Relaxed crystal structures

Tl3VSe4 (I-43m), relaxed in r2SCAN:
{"group": "I-43m", "cell": {"a": 7.825}, "sites": [["Tl", "6b", 0, 0.5, 0.5], ["V", "2a", 0, 0, 0], ["Se", "8c", 0.1684, 0.1684, 0.1684]]}

Cs2VSe3 (C2/m), relaxed in r2SCAN:
{"group": "C2/m", "cell": {"a": 14.307, "b": 7.524, "c": 10.405, "beta": 125.35}, "sites": [["Cs", "4i", 0.2929, 0.5, 0.1817], ["Cs", "4i", 0.0831, 0.5, 0.358], ["V", "4i", 0.1044, 0, 0.1624], ["Se", "4i", 0.2852, 0, 0.2224], ["Se", "4i", 0.1047, 0, 0.3814], ["Se", "4g", 0, 0.248, 0]]}

Tl3VSe4 (Pnma), relaxed in r2SCAN:
{"group": "Pnma", "cell": {"a": 9.394, "b": 11.055, "c": 9.664}, "sites": [["Tl", "8d", 0.9203, 0.0497, 0.2973], ["Tl", "4c", 0.0816, 0.25, 0.9006], ["V", "4c", 0.2038, 0.25, 0.4682], ["Se", "4c", 0.9871, 0.25, 0.5708], ["Se", "4c", 0.1809, 0.25, 0.2315], ["Se", "8d", 0.3291, 0.0823, 0.5291]]}

Cs2VSe3 (Cmcm), relaxed in r2SCAN:
{"group": "Cmcm", "cell": {"a": 12.802, "b": 9.487, "c": 6.836}, "sites": [["Cs", "8g", 0.1564, 0.6663, 0.25], ["V", "4c", 0, 0.0842, 0.25], ["Se", "4c", 0, 0.327, 0.25], ["Se", "8e", 0.1264, 0, 0]]}

Cs2Se2S (Pmn21), relaxed in r2SCAN:
{"group": "Pmn2_1", "cell": {"a": 7.926, "b": 11.399, "c": 8.283}, "sites": [["Cs", "2a", 0, 0.6457, 0.1586], ["Cs", "2a", 0, 0.8457, 0.657], ["Cs", "2a", 0, 0.3311, 0.3692], ["Cs", "2a", 0, 0.1808, 0.8816], ["Se", "2a", 0, 0.9587, 0.1966], ["Se", "4b", 0.2378, 0.9124, 0.0332], ["Se", "2a", 0, 0.5382, 0.6903], ["S", "4b", 0.2232, 0.5836, 0.538]]}

Cs4VSe4 (P-421c), relaxed in r2SCAN:
{"group": "P-42_1c", "cell": {"a": 9.42, "c": 8.396}, "sites": [["Cs", "8e", 0.4257, 0.2061, 0.9569], ["V", "2a", 0, 0, 0], ["Se", "8e", 0.0722, 0.1994, 0.1505]]}

Cs4VSe4 (P42/nmc), relaxed in r2SCAN:
{"group": "P4_2/nmc", "origin": 2, "cell": {"a": 9.951, "c": 7.518}, "sites": [["Cs", "8g", 0.25, 0.0295, 0.5993], ["V", "2a", 0.75, 0.25, 0.75], ["Se", "8g", 0.25, 0.5505, 0.0803]]}

Cs5V2Se6 (C2/m), relaxed in PBEsol:
{"group": "C2/m", "cell": {"a": 13.951, "b": 7.253, "c": 11.301, "beta": 111.43}, "sites": [["Cs", "4i", 0.8146, 0.5, 0.1244], ["Cs", "4i", 0.1568, 0.5, 0.2851], ["Cs", "2c", 0, 0, 0.5], ["V", "4i", 0.0057, 0, 0.1281], ["Se", "4i", 0.8615, 0, 0.1847], ["Se", "4i", 0.1527, 0, 0.3125], ["Se", "4g", 0, 0.2583, 0]]}

Cs5V2Se6 (P1), relaxed in r2SCAN:
{"group": "P1", "cell": {"a": 7.343, "b": 7.735, "c": 11.184, "alpha": 72.81, "beta": 72.27, "gamma": 68.53}, "sites": [["Cs", "1a", 0, 0, 0], ["Cs", "1a", 0.0828, 0.4977, 0.4241], ["Cs", "1a", 0.2273, 0.5111, 0.7769], ["Cs", "1a", 0.6036, 0.5869, 0.1505], ["Cs", "1a", 0.7009, 0.0758, 0.5829], ["V", "1a", 0.3401, 0.1738, 0.141], ["V", "1a", 0.3611, 0.9109, 0.4404], ["Se", "1a", 0.1429, 0.979, 0.2967], ["Se", "1a", 0.1525, 0.4955, 0.0998], ["Se", "1a", 0.1933, 0.0206, 0.6332], ["Se", "1a", 0.5056, 0.0649, 0.9494], ["Se", "1a", 0.5459, 0.5878, 0.4792], ["Se", "1a", 0.5572, 0.1063, 0.2846]]}

Cs4VSe4 (I41/acd), relaxed in r2SCAN:
{"group": "I4_1/acd", "origin": 2, "cell": {"a": 11.64, "c": 20.182}, "sites": [["V", "8a", 0, 0.25, 0.375], ["Se", "32g", 0.0813, 0.1028, 0.9391], ["Cs", "16e", 0.385, 0, 0.25], ["Cs", "16f", 0.6334, 0.8834, 0.125]]}

Cs2Se2S (Pmc21), relaxed in r2SCAN:
{"group": "Pmc2_1", "cell": {"a": 7.921, "b": 11.398, "c": 8.302}, "sites": [["Cs", "2a", 0, 0.8949, 0.158], ["Cs", "2a", 0, 0.5684, 0.3846], ["Cs", "2b", 0.5, 0.4031, 0.184], ["Cs", "2b", 0.5, 0.083, 0.3918], ["Se", "2a", 0, 0.2111, 0.202], ["Se", "4c", 0.2378, 0.1657, 0.0394], ["Se", "2b", 0.5, 0.7078, 0.2088], ["S", "4c", 0.2765, 0.6616, 0.0566]]}

Cs2Se2S (Pmc21), relaxed in r2SCAN:
{"group": "Pmc2_1", "cell": {"a": 9.798, "b": 5.259, "c": 15.441}, "sites": [["Cs", "4c", 0.256, 0.9362, 0.619], ["Cs", "4c", 0.2551, 0.5797, 0.3663], ["Se", "2a", 0, 0.1199, 0.2966], ["Se", "2a", 0, 0.4161, 0.5359], ["Se", "2a", 0, 0.0452, 0.4485], ["Se", "2b", 0.5, 0.4615, 0.5402], ["S", "2b", 0.5, 0.3916, 0.6831], ["S", "2b", 0.5, 0.1107, 0.4593]]}
